Relaxed structures: InAs/In0.9375Al0.0625As0.8125P0.1875 on InAs(110)

Each layer is strained to the substrate's lattice, and an alloy is one quasirandom cell.

Bulk In0.9375Al0.0625As0.8125P0.1875, strained in its (110) plane (1 Al, 13 As, 15 In and 3 P atoms), relaxed in r2SCAN+rVV10:
32
Lattice="8.6069 0 0 0 12.172 0 0 0 8.4538" pbc="T T T"
In 8.6 0.043 1.013
As 2.135 4.574 1.041
As 6.471 4.571 1.043
In 4.306 6.067 1.049
In 8.605 6.112 1.013
As 2.144 10.63 1.04
As 6.463 10.632 1.04
In 4.309 12.155 1.048
As 4.311 1.541 3.176
As 8.595 1.572 3.186
In 2.16 3.076 3.197
In 6.441 3.113 3.235
As 8.603 7.599 3.177
In 2.168 9.09 3.193
In 6.444 9.101 3.186
As 4.314 7.51 3.28
In 8.606 0.036 5.324
As 2.243 4.67 5.3
P 6.365 4.663 5.302
Al 4.355 6.034 5.296
In 8.564 6.073 5.322
As 2.136 10.658 5.3
As 6.471 10.658 5.3
In 4.303 12.152 5.292
In 6.476 3.066 7.337
As 4.313 7.515 7.289
As 4.309 1.547 7.391
P 8.595 1.572 7.378
In 2.123 3.028 7.371
P 8.602 7.598 7.385
In 2.13 9.043 7.373
In 6.481 9.054 7.381

A superlattice of the two layers (2 Al, 58 As, 62 In and 6 P atoms), relaxed in r2SCAN:
128
Lattice="8.6069 0 0 0 12.172 0 0 0 34.1214" pbc="T T T"
In 8.604 0.03 1.003
In 4.304 6.066 1.046
As 2.14 10.635 1.032
As 6.467 10.638 1.049
As 2.136 4.566 1.082
As 6.47 4.566 1.066
In 0 6.108 1.06
In 4.305 12.151 1.07
As 0.001 1.507 3.194
As 4.302 1.513 3.216
In 2.147 3.038 3.221
In 6.459 3.034 3.208
As 0.001 7.617 3.217
As 4.302 7.614 3.187
In 2.148 9.143 3.207
In 6.459 9.138 3.215
In 4.303 6.09 5.348
In 4.304 0.002 5.371
As 2.153 4.564 5.366
As 6.454 4.563 5.357
In 0 6.085 5.361
As 2.154 10.651 5.366
As 6.453 10.651 5.369
In 0 12.168 5.357
As 0 1.521 7.509
As 4.304 1.524 7.519
In 2.152 3.044 7.517
In 6.455 3.045 7.513
As 0 7.606 7.513
As 4.304 7.604 7.509
In 2.152 9.127 7.515
In 6.455 9.127 7.516
In 0 0 9.664
In 4.304 -0.001 9.666
As 2.151 4.566 9.666
As 6.456 4.565 9.667
In 0 6.086 9.663
In 4.304 6.086 9.666
As 2.152 10.649 9.666
As 6.455 10.65 9.666
As 0 1.523 11.817
As 4.304 1.524 11.812
In 2.152 3.044 11.816
In 6.455 3.045 11.82
As 0 7.607 11.813
As 4.304 7.604 11.823
In 2.152 9.127 11.818
In 6.454 9.126 11.816
In 4.303 0 13.959
As 2.152 4.564 13.967
As 6.455 4.563 13.977
In 0 6.085 13.963
In 4.303 6.089 13.984
As 2.153 10.651 13.966
As 6.453 10.651 13.963
In 0 12.168 13.967
As 0.002 1.51 16.126
As 4.302 1.515 16.11
In 2.153 3.038 16.114
In 6.454 3.035 16.127
As 0.001 7.622 16.103
As 4.302 7.616 16.141
In 2.154 9.145 16.128
In 6.453 9.139 16.119
As 2.153 4.573 18.248
In 8.606 6.089 18.242
In 4.306 0.003 18.267
In 8.603 0.013 18.303
As 6.455 4.571 18.266
In 4.305 6.09 18.294
As 2.155 10.645 18.299
As 6.452 10.645 18.281
As 4.312 1.55 20.401
As 8.594 1.59 20.433
In 2.165 3.082 20.418
As 8.602 7.59 20.401
In 2.172 9.075 20.426
In 6.439 9.091 20.412
In 6.435 3.123 20.466
As 4.315 7.504 20.534
As 2.243 4.67 22.528
P 6.365 4.665 22.538
Al 4.356 6.03 22.54
As 2.133 10.657 22.525
As 6.474 10.657 22.522
In 4.304 12.15 22.514
In -0.001 0.039 22.56
In 8.564 6.075 22.555
As 4.313 7.518 24.524
As 4.309 1.544 24.617
P 8.596 1.572 24.614
In 2.123 3.028 24.599
In 6.476 3.063 24.57
P 8.602 7.599 24.618
In 2.129 9.045 24.603
In 6.481 9.055 24.609
In 8.601 0.042 26.701
As 2.137 4.572 26.726
As 6.47 4.572 26.728
In 4.305 6.068 26.733
In 8.606 6.111 26.701
As 2.144 10.631 26.725
As 6.463 10.633 26.724
In 4.308 12.155 26.731
As 4.31 1.538 28.865
As 8.596 1.571 28.871
In 2.16 3.075 28.885
In 6.441 3.11 28.916
As 8.603 7.6 28.866
In 2.168 9.092 28.878
In 6.444 9.103 28.872
As 4.314 7.512 28.96
In 8.606 0.039 31.011
As 2.243 4.67 30.988
P 6.364 4.664 30.979
Al 4.356 6.031 30.968
In 8.564 6.075 31.012
As 2.134 10.657 30.988
As 6.473 10.656 30.991
In 4.303 12.152 30.987
In 6.477 3.072 33.017
As 4.315 7.508 32.955
As 4.309 1.553 33.087
P 8.593 1.583 33.057
In 2.119 3.033 33.062
P 8.6 7.584 33.087
In 2.127 9.027 33.051
In 6.483 9.043 33.068
